Relaxed structures: amorphous C66H26Si8 at 2.274 g/cm³

A learned potential made each cell by melting and quenching, and DFT then relaxed it at 0 K.

A cell of the glass, at a fixed density (C81H32Si10), relaxed in r2SCAN+rVV10:
123
Lattice="9.7926 0 0 0 9.7926 0 0 0 9.7926" pbc="T T T"
C 8.814 7.723 0.008
C 7.048 1.24 0.205
H 9.311 0.004 0.436
C 6.001 5.344 0.434
C 5.646 6.73 0.435
H 7.87 8.113 0.355
H 3.215 5.286 0.544
C 4.088 8.733 0.556
C 1.298 4.372 0.719
C 3.036 0.067 0.93
C 8.774 3.5 0.857
H 9.123 7.116 0.868
C 5.551 9.076 0.998
C 6.641 2.287 1.192
C 7.411 3.494 1.275
C 0.038 4.391 1.301
C 2.373 5.309 1.262
C 1.872 6.763 1.316
H 3.854 7.947 1.282
H 0.783 6.732 1.362
C 6.06 7.667 1.379
C 6.714 4.798 1.467
H 3.154 2.956 1.603
C 5.464 2.175 1.944
Si 4.655 0.582 1.973
H 8.171 9.523 1.959
H 1.36 1.683 2.137
C 2.207 9.529 2.066
H 8.931 1.95 2.404
C 3.575 3.541 2.418
C 1.416 0.702 2.596
C 2.992 4.874 2.595
C 6.553 5.647 2.631
C 6.689 7.125 2.558
C 9.653 5.033 2.671
H 8.836 5.756 2.725
C 4.83 3.152 2.827
C 7.914 0.178 2.91
H 3.759 5.604 2.866
Si 2.135 7.901 2.964
C 8.348 1.471 3.171
H 1.673 3.03 3.188
H 4.383 0.031 3.363
C 9.494 3.89 3.606
C 5.839 5.225 3.722
C 7.182 7.748 3.742
H 9.578 8.326 3.739
C 0.879 0.364 3.847
Si 1.432 5.286 3.789
C 7.379 9.151 3.895
C 1.007 3.369 3.985
C 5.269 3.961 3.999
C 0.714 8.739 4.165
C 7.955 2.231 4.3
H 3.426 1.709 4.429
C 8.339 3.577 4.405
Si 3.837 8.149 4.492
H 6.034 1.593 4.725
C 0.735 1.162 5.008
Si 5.417 6.526 4.967
C 7.313 6.954 5.037
C 7.017 1.477 5.192
C 1.012 2.525 5.174
H 3.44 5.446 5.165
C 7.303 9.787 5.201
C 4.745 3.865 5.316
H 4.54 0.713 5.372
C 3.799 1.514 5.432
Si 8.053 5.132 5.449
C 0.589 8.738 5.71
C 4.308 5.243 5.834
Si 0.411 5.928 5.874
H 2.981 1.132 6.038
C 0.314 0.369 6.08
C 4.381 2.72 6.084
H 6.96 1.895 6.197
C 7.96 7.647 6.252
C 9.539 7.647 6.317
C 7.557 9.073 6.31
Si 2.516 8.335 6.383
C 1.163 2.967 6.468
H 6.064 5.526 6.593
H 1.608 3.924 6.682
C 7.043 5.373 7.02
H 5.678 7.936 7.042
C 9.633 1.071 7.227
C 3.775 5.366 7.259
H 4.548 9.462 7.272
Si 2.117 6.261 7.369
H 9.741 7.75 7.386
C 0.55 2.255 7.516
C 4.535 2.689 7.467
H 3.472 4.342 7.519
C 7.433 6.85 7.574
C 7.55 9.645 7.633
C 3.624 9.209 7.801
C 8.473 0.813 8.029
C 6.777 4.307 8.014
C 6.162 7.725 8.013
C 3.516 1.998 8.337
C 5.609 3.381 8.257
C 4.7 5.739 8.337
H 9.354 6.143 8.346
C 3.089 0.69 8.419
C 6.643 9.1 8.529
H 7.631 3.98 8.591
C 8.458 6.645 8.729
C 0.467 2.776 8.845
C 5.582 4.775 8.928
C 5.036 7.099 8.87
H 5.935 2.649 8.979
C 3.87 8.135 8.98
C 8.159 1.581 9.176
C 2.905 3.04 9.172
Si 2.132 7.418 9.33
C 1.217 9.034 9.33
C 1.596 3.436 9.447
H 8.009 5.877 9.356
C 2.222 0.327 9.529
C 9.092 2.588 9.587
H 3.656 3.701 9.587
C 9.738 8.928 9.743
C 6.391 9.773 9.746

A cell of the glass, at a fixed density (C81H32Si10), relaxed in r2SCAN+rVV10:
123
Lattice="9.7926 0 0 0 9.7926 0 0 0 9.7926" pbc="T T T"
H 9.415 0.154 0.008
H 0.057 6.709 0.04
C 8.373 8.142 0.013
C 4.285 5.362 0.054
H 1.943 6.88 0.105
C 3.381 2.048 0.285
H 7.475 7.598 0.286
C 8.487 9.441 0.254
C 6.064 0.014 0.427
H 1.645 4.245 0.503
H 3.929 7.702 0.53
C 1.941 2.155 0.623
H 3.994 2.894 0.606
C 1.094 3.325 0.694
C 3.756 0.759 0.899
C 7.405 0.308 0.978
C 6.373 5.368 1.03
C 7.771 5.326 1.124
C 1.54 1.002 1.227
C 2.654 0.127 1.328
Si 7.816 2.132 1.252
C 5.063 0.442 1.405
C 4.033 5.24 1.532
C 3.627 7.675 1.585
H 5.461 1.427 1.673
H 3.662 4.251 1.83
C 2.508 8.609 1.78
C 3.125 6.31 2.038
H 7.399 9.769 2.031
C 0.448 0.786 2.096
C 0.439 3.263 2.083
C 1.693 5.98 2.058
C 5.405 5.497 2.168
C 1.258 8.278 2.232
C 9.408 1.998 2.326
H 9.604 4.133 2.269
H 1.479 4.955 2.253
C 0.763 6.927 2.283
C 8.277 5.722 2.433
C 4.884 7.985 2.453
C 0.397 9.329 2.701
C 5.094 9.431 2.723
H 1.241 3.282 2.841
C 9.234 6.629 2.818
C 5.548 6.864 2.822
H 4.006 2.06 2.878
Si 6.39 2.845 3.139
H 3.327 6.383 3.106
H 7.296 8.337 3.098
C 6.003 4.603 3.232
C 7.299 5.39 3.498
C 4.822 1.909 3.591
C 5.167 0.465 3.822
C 9.35 8.946 3.804
C 6.516 6.649 3.904
C 7.403 7.776 4.032
C 8.897 7.448 4.059
H 2.851 8.47 4.137
Si 9.075 1.843 4.154
H 3.302 5.654 4.343
H 1.421 6.451 4.262
C 8.664 0.123 4.469
H 4.5 2.374 4.53
C 7.555 2.724 4.658
H 0.545 2.313 4.779
H 4.861 7.815 4.906
Si 7.733 4.495 5.077
Si 5.654 5.37 5.117
C 5.659 0.246 5.233
C 3.856 5.932 5.227
C 2.901 8.377 5.241
C 1.123 6.669 5.286
Si 7.223 9.079 5.258
C 9.408 6.775 5.433
C 4.06 7.418 5.519
C 1.593 7.971 5.708
C 3.182 9.644 5.855
Si 6.7 1.764 5.995
C 9.052 5.325 6.075
C 4.51 0.286 6.242
C 1.635 5.607 6.178
C 2.227 0.636 6.448
C 0.636 4.718 6.437
C 3.093 5.428 6.455
C 0.687 8.644 6.459
C 9.257 7.777 6.639
C 0.908 0.228 6.78
C 4.249 1.608 6.788
C 5.258 2.56 6.842
C 3.319 4.029 6.77
C 2.873 1.803 6.918
C 2.331 3.088 6.921
H 5.627 7.374 6.947
C 7.928 8.558 6.859
C 0.906 3.428 6.998
C 4.71 3.822 6.982
C 4.532 7.41 6.995
C 9.76 1.095 7.325
C 5.322 5.087 7.302
H 7.267 7.903 7.415
Si 8.025 0.549 7.52
C 9.748 2.521 7.517
C 8.598 5.669 7.483
C 4.125 6.041 7.527
C 9.148 6.851 7.836
Si 4.363 9.023 7.893
H 2.031 7.174 8.168
C 7.769 4.854 8.434
C 6.311 5.09 8.382
H 6.683 8.956 8.512
H 3.063 9.298 8.518
Si 8.163 2.771 8.622
H 1.457 5.633 8.743
C 3.546 5.918 8.878
C 2.18 6.428 8.949
H 3.532 2.01 8.986
H 0.468 8.187 8.992
C 5.79 9.309 8.998
C 9.464 7.453 9.146
C 5.704 5.221 9.62
H 0.326 3.256 9.717
H 9.488 4.927 9.725
C 8.414 4.968 9.749

A cell of the glass, at a fixed density (C82H32Si10), relaxed in r2SCAN+rVV10:
124
Lattice="9.823 0 0 0 9.823 0 0 0 9.823" pbc="T T T"
Si 6.723 6.844 0.043
C 0.679 9.477 0.003
C 0.712 3.913 0.233
Si 2.754 6.545 0.165
C 0.079 2.457 0.292
Si 4.953 2.994 0.323
C 7.743 3.686 0.37
C 8.29 2.276 0.485
H 8.343 9.364 0.488
Si 9.042 5.006 0.551
C 6.435 8.577 0.665
C 6.428 4.054 0.902
C 6.184 5.388 1.114
C 0.585 0.18 1.26
Si 2.233 4.359 1.322
C 7.721 9.058 1.33
C 0.653 1.669 1.444
H 1.723 1.835 1.38
H 0.687 6.378 1.438
C 4.56 0.223 1.464
C 3.548 3.045 1.541
C 5.262 8.856 1.516
C 7.962 1.679 1.83
C 9.515 6.189 1.898
Si 4.809 6.08 2.006
C 7.625 0.431 2.232
Si 8.899 7.899 2.279
C 4.863 7.887 2.407
C 0.525 9.1 2.429
C 3.265 2.007 2.516
H 1.454 8.525 2.488
C 3.79 0.634 2.556
C 0.109 2.38 2.665
H 2.434 6.716 2.695
C 8.615 2.513 2.834
C 1.262 4.551 2.91
C 9.785 5.335 3.059
C 1.1 3.145 3.422
H 0.428 9.653 3.364
C 2.288 2.222 3.487
C 4.1 8.19 3.526
H 8.15 3.125 3.594
C 3.517 9.506 3.616
C 7.539 0.249 3.744
C 4.855 5.813 3.794
C 2.44 6.517 3.773
H 5.945 4.024 3.852
C 8.176 7.578 3.897
H 5.444 0.658 3.996
C 2.05 5.149 3.983
H 5.818 6.327 3.959
H 8.462 0.711 4.144
H 4.239 3.74 4.178
H 1.637 7.156 4.154
C 5.056 4.434 4.35
C 9.149 5.331 4.282
C 3.817 6.869 4.3
C 7.534 8.703 4.348
C 6.371 0.916 4.489
C 2.017 1.352 4.533
H 6.449 2.002 4.486
C 2.577 0.065 4.632
C 8.318 6.454 4.734
C 0.867 3.382 4.908
C 1.972 4.397 5.093
C 9.575 4.373 5.289
H 2.429 7.949 5.299
C 1.108 1.991 5.427
H 5.284 4.472 5.41
H 8.096 2.528 5.508
C 2.128 8.93 5.529
C 6.901 8.712 5.558
C 3.979 6.806 5.802
C 6.409 0.265 5.893
H 5.277 2.241 6.029
H 4.98 6.419 5.962
C 7.774 6.515 6.036
H 4.31 9.679 5.977
H 3.094 2.495 6.196
C 2.704 4.556 6.258
H 3.97 7.777 6.271
C 6.927 7.599 6.392
C 7.767 2.382 6.536
H 8.435 0.39 6.625
C 9.347 4.647 6.617
C 5.122 0.1 6.664
C 0.826 1.585 6.677
C 3.251 3.411 6.747
C 3.092 5.925 6.663
C 7.486 0.914 6.782
C 1.514 8.971 6.76
C 5.471 2.87 6.878
C 6.754 3.352 7.016
H 8.641 2.549 7.13
C 8.196 5.543 7.102
H 4.788 0.988 7.201
C 1.025 0.321 7.342
C 1.956 6.512 7.419
C 4.406 3.429 7.51
C 6.909 4.705 7.492
H 3.764 5.769 7.493
C 6.005 7.698 7.496
C 1.455 7.78 7.55
C 0.311 3.948 7.601
C 5.226 8.833 7.643
C 0.464 2.546 7.671
H 7.22 0.746 7.834
C 5.785 5.247 8.176
C 5.467 6.685 8.394
C 4.728 4.292 8.634
C 1.706 5.696 8.621
C 0.702 0.514 8.691
C 0.949 4.549 8.726
C 4.322 8.737 8.717
Si 8.686 6.526 8.765
C 0.438 1.866 8.86
H 3.838 4.819 8.986
H 7.62 3.828 9.104
C 4.289 7.339 9.11
Si 0.811 7.741 9.274
H 2.833 1.249 9.409
H 7.926 1.642 9.49
Si 4.204 0.719 9.555
H 6.374 9.173 9.574

A cell of the glass, at a fixed density (C81H32Si10), relaxed in r2SCAN+rVV10:
123
Lattice="9.7926 0 0 0 9.7926 0 0 0 9.7926" pbc="T T T"
C 5.907 1.413 0.07
C 2.668 4.513 0.067
H 8.781 8.773 0.052
C 6.461 4.913 0.224
Si 2.579 0.331 0.27
H 3.3 7.087 0.303
H 5.656 2.449 0.353
C 2.55 3.149 0.494
C 5.086 4.825 0.562
C 8.75 5.592 0.645
H 4.933 7.657 0.826
H 0.539 1.42 1.044
C 7.446 5.466 1.086
H 9.481 6.078 1.279
C 1.163 0.62 1.441
C 5.951 0.663 1.445
H 0.524 3.607 1.395
H 0.52 9.545 1.539
H 1.385 8.051 1.841
Si 4.166 0.438 1.91
H 8.396 0.974 1.893
C 4.631 5.046 1.932
C 5.071 7.548 1.901
C 6.827 9.32 1.915
Si 3.354 2.598 2.049
H 6.781 3.401 2.058
H 6.251 1.431 2.164
C 8.128 0 2.275
C 6.382 8.091 2.329
C 0.516 3.877 2.443
C 7.29 5.796 2.511
C 4.621 6.255 2.492
H 2.041 6.549 2.457
C 1.979 7.626 2.644
C 4.361 3.853 2.729
H 0.255 4.9 2.678
Si 3.664 8.286 3.068
Si 1.429 1.235 3.189
C 6.784 3.453 3.157
C 7.258 7.194 3.155
C 8.909 9.162 3.184
H 8.621 2.339 3.282
C 0.783 3.004 3.419
C 7.312 4.834 3.442
C 8.584 7.809 3.529
C 5.32 3.237 3.572
C 7.624 2.382 3.675
C 4.114 6.493 3.849
C 0.256 9.769 3.971
C 9.48 7.152 4.31
Si 1.21 8.137 4.278
C 4.934 2.297 4.522
C 6.773 6.783 4.637
C 7.28 1.622 4.719
C 7.71 5.454 4.748
Si 3.145 1.813 4.855
C 0.654 3.442 4.859
Si 2.584 5.74 4.898
C 9.256 5.854 4.863
C 5.247 6.348 4.871
C 0.704 4.939 5.069
C 9.612 0.689 5.154
H 9.432 3.15 5.169
C 5.98 1.694 5.333
Si 3.338 8.778 5.307
C 8.336 1.041 5.489
C 5.053 5.078 5.63
H 4.942 7.069 5.651
C 6.955 7.809 5.735
C 1.611 2.618 5.76
C 3.738 4.71 5.905
C 2.28 7.393 5.866
H 6.058 8.394 5.926
C 7.431 4.773 6.001
C 3.55 0.546 6.163
C 0.708 1.268 6.182
C 9.727 5.451 6.334
C 6.108 4.564 6.399
H 8.898 7.501 6.458
C 5.889 1.334 6.663
C 7.919 7.899 6.666
C 8.289 1.485 6.86
C 8.488 4.79 6.873
C 2.078 3.282 7.12
C 3.424 3.992 7.059
Si 2.056 0.54 7.229
C 4.594 0.923 7.204
C 9.556 1.728 7.233
C 1.728 7.098 7.172
H 1.333 4.031 7.37
C 0.76 6.095 7.393
H 5.727 6.616 7.431
H 4.704 8.044 7.485
C 7.032 1.438 7.559
C 5.782 4.312 7.745
H 4.2 1.72 7.848
H 4.745 0.066 7.863
C 7.765 8.297 8.049
C 1.914 2.162 8.136
C 4.408 4.167 8.104
C 5.34 7.386 8.078
C 8.16 4.773 8.249
H 0.02 8.735 8.312
C 2.168 7.781 8.402
C 0.406 2.071 8.488
C 2.271 9.147 8.546
C 6.817 4.596 8.681
C 0.642 5.55 8.69
H 4.689 6.897 8.792
C 6.461 8.107 8.781
C 8.848 8.612 8.773
C 7.051 1.465 8.927
H 0.054 2.981 8.985
H 0.235 1.237 9.175
C 9.143 5.19 9.161
H 6.113 9.068 9.155
H 5.026 1.074 9.338
H 8.027 1.597 9.383
C 2.532 2.096 9.444
C 4.103 4.519 9.443
C 2.509 6.856 9.4
C 1.872 5.625 9.487
H 6.73 7.541 9.673

A cell of the glass, at a fixed density (C81H32Si9), relaxed in r2SCAN+rVV10:
122
Lattice="9.7208 0 0 0 9.7208 0 0 0 9.7208" pbc="T T T"
C 4.868 1.676 0.076
H 7.099 0.638 0.151
C 2.772 7.623 0.276
C 5.952 2.527 0.507
C 3.503 4.564 0.484
H 9.661 6.481 0.464
C 0.406 4.287 0.582
H 6.104 6.953 0.606
Si 1.857 0.849 0.722
C 8.824 3.287 0.775
H 4.227 3.786 0.757
C 3.944 0.885 0.869
H 9.264 2.285 0.916
C 4.562 9.181 0.904
C 9.035 8.826 0.963
C 5.42 6.216 1.052
C 0.844 8.896 1.056
H 8.779 7.799 1.249
H 6.039 5.374 1.367
C 3.494 8.237 1.441
H 5.438 9.251 1.562
H 1.458 1.877 1.702
C 6.398 3.089 1.715
C 2.678 4.714 1.733
H 8.597 1.066 1.757
C 7.771 3.597 1.824
C 1.353 4.393 1.778
C 8.44 0.023 2.037
H 7.351 9.644 2.09
C 3.944 1.238 2.279
C 2.67 8.941 2.434
Si 4.488 7.007 2.461
C 1.293 8.451 2.517
H 1.238 7.347 2.601
C 5.626 3.101 2.873
H 6.981 6.526 2.881
H 8.583 7.185 2.937
C 3.062 0.428 2.981
C 0.939 3.797 3.006
C 8.16 4.27 2.961
C 4.498 2.237 3.093
H 7.184 8.25 3.215
H 5.264 7.892 3.314
Si 3.297 5.33 3.441
C 7.591 7.268 3.385
C 9.051 9.574 3.422
C 9.4 3.769 3.46
C 0.56 9.111 3.652
C 7.292 4.637 3.998
C 6.224 3.667 4.11
H 6.152 1.434 4.189
Si 1.422 2.513 4.248
C 2.754 1.101 4.253
C 3.862 2.087 4.36
C 8.233 0.353 4.543
C 8.086 1.784 4.49
C 9.251 2.703 4.566
C 6.756 2.235 4.664
H 3.108 7.845 4.658
C 7.719 6.925 4.815
Si 4.839 4.486 4.982
C 7.662 5.553 5.089
H 5.442 8.022 5.135
C 1.068 9.226 5.086
C 3.465 8.716 5.203
C 2.462 0.089 5.368
C 4.764 8.764 5.534
C 7.67 9.286 5.535
H 0.342 0.122 5.611
C 4.198 2.787 5.6
Si 2.229 5.227 5.555
H 1.055 8.244 5.554
C 1.908 3.328 5.846
H 0.195 6.699 5.849
C 7.934 7.864 5.836
C 9.251 3.209 5.946
Si 5.787 2.054 6.177
C 1.137 6.426 6.277
H 5.151 6.592 6.309
C 7.935 5.19 6.396
C 4.939 5.545 6.516
C 5.33 9.642 6.512
C 6.73 0.094 6.561
C 3.105 2.847 6.624
C 0.702 3.331 6.607
H 7.226 3.273 6.761
C 8.176 3.789 6.768
Si 2.746 1.025 7.041
C 3.501 5.325 7.027
H 5.703 5.207 7.223
C 8.32 7.445 7.181
H 8.211 1.323 7.353
C 8.29 6.078 7.43
H 9.414 9.141 7.369
C 1.616 6.936 7.507
H 9.664 0.823 7.644
C 4.402 0.309 7.667
C 7.29 0.85 7.717
C 3.458 3.901 7.738
C 2.898 6.414 7.912
C 6.252 1.978 7.974
H 4.484 3.686 8.047
C 0.527 3.327 8.052
C 8.795 3.835 8.144
C 9.218 8.326 8.071
H 4.137 9.093 8.179
Si 0.981 1.476 8.408
C 0.896 7.787 8.418
C 5.062 1.32 8.509
C 8.856 5.317 8.539
H 5.03 5.322 8.912
C 7.593 0.188 9.024
C 6.772 2.795 9.102
C 1.338 3.898 9.118
C 2.678 4.036 9.051
C 3.438 6.718 9.143
C 8.044 3.253 9.223
C 8.553 9.018 9.257
C 9.496 5.535 9.71
C 4.426 5.739 9.715
C 1.49 8.073 9.677
H 4.93 8.811 9.673

A cell of the glass, at a fixed density (C81H32Si10), relaxed in r2SCAN+rVV10:
123
Lattice="9.7926 0 0 0 9.7926 0 0 0 9.7926" pbc="T T T"
C 9.17 0.637 0.028
C 7.782 6.108 0.061
C 7.897 1.267 0.212
C 4.284 3.438 0.239
C 5.083 4.745 0.204
C 2.115 6.12 0.208
C 3.693 7.962 0.207
Si 9.653 6.378 0.359
H 2.436 1.521 0.493
C 5.345 2.357 0.48
C 9.293 9.161 0.688
H 5.738 7.421 1.228
C 7.161 1.076 1.349
C 2.406 2.233 1.313
C 3.235 3.325 1.328
H 7.865 3.651 1.346
C 5.124 5.392 1.415
C 7.386 6.126 1.358
C 1.566 6.411 1.544
H 7.533 8.439 1.47
C 6.088 1.988 1.583
C 3.301 8.332 1.605
H 3.24 9.417 1.696
C 6.006 6.513 1.79
H 9.407 2.949 1.865
C 8.434 8.908 1.92
H 1.354 9.75 1.873
C 8.519 3.492 2.206
H 1.408 5.532 2.176
C 2.109 7.6 2.256
H 4.146 8.069 2.259
C 7.944 0.441 2.39
C 8.388 5.978 2.399
C 1.769 1.874 2.522
C 3.406 4.067 2.525
C 4.353 5.08 2.539
C 1.566 0.517 2.773
C 8.903 4.791 2.766
C 6.273 2.564 2.943
H 5.832 3.552 3.017
C 8.367 1.268 3.34
C 7.773 2.635 3.276
C 5.737 6.748 3.27
Si 8.499 7.571 3.341
H 9.676 4.799 3.532
C 1.641 8.039 3.477
C 1.688 2.838 3.555
H 5.84 1.911 3.7
C 2.655 3.802 3.691
C 4.636 5.931 3.662
C 6.681 7.593 3.945
C 1.831 9.461 3.894
H 9.18 1.036 4.017
H 4.125 1.725 4.048
H 4.535 9.247 3.966
H 7.859 3.113 4.239
H 0.946 2.625 4.298
H 5.196 3.604 4.72
Si 0.576 7.042 4.652
C 6.412 8.625 4.788
C 3.862 5.685 4.898
C 5.101 9.257 4.899
H 7.859 0.333 5.044
H 0.103 3.841 4.953
C 3.187 4.305 5.024
C 4.141 1.801 5.145
H 2.111 2.06 5.091
H 7.651 4.686 5.221
C 2.256 9.789 5.191
C 4.422 3.34 5.452
C 5.077 0.751 5.637
C 2.756 1.357 5.57
C 7.452 9.285 5.603
C 9.427 3.492 5.86
H 9.771 1.211 6.023
C 8.058 4.108 6.045
C 3.888 6.471 6
H 8.12 6.629 6.127
H 6.831 2.364 6.211
H 6.007 5.408 6.224
Si 4.239 8.218 6.271
Si 8.575 8.01 6.412
C 2.457 8.912 6.4
C 0.137 2.203 6.45
Si 2.08 4.268 6.666
C 7.138 3.228 6.821
C 5.637 0.73 6.885
Si 5.506 4.237 6.975
Si 1.209 7.462 7.012
C 6.968 9.763 6.988
C 2.587 1.555 7.079
C 1.439 2.536 7.119
H 7.709 0.731 7.232
Si 9.282 4.78 7.242
C 2.339 0.135 7.577
C 1.08 5.658 7.595
C 5.045 1.569 7.909
C 3.725 2.052 7.914
C 3.382 4.36 7.902
C 5.025 7.865 7.939
C 7.42 8.582 7.898
C 0.234 2.273 8
Si 4 6.165 7.956
C 7.769 2.791 8.056
C 6.463 7.498 8.158
H 3.1 9.676 8.326
C 1.083 9.771 8.315
C 9.077 3.362 8.452
C 0.775 8.441 8.564
C 3.649 3.278 8.682
C 0.246 0.985 8.759
C 5.631 5.284 8.773
C 6.71 6.311 8.838
H 7.913 8.908 8.803
C 7.226 1.915 8.942
C 5.821 1.885 9.024
C 1.126 5.401 9.148
C 4.661 8.542 9.243
H 1.106 4.337 9.399
C 3.04 6.863 9.378
H 9.11 3.557 9.519
H 5.258 9.377 9.613
C 0.043 8.136 9.707
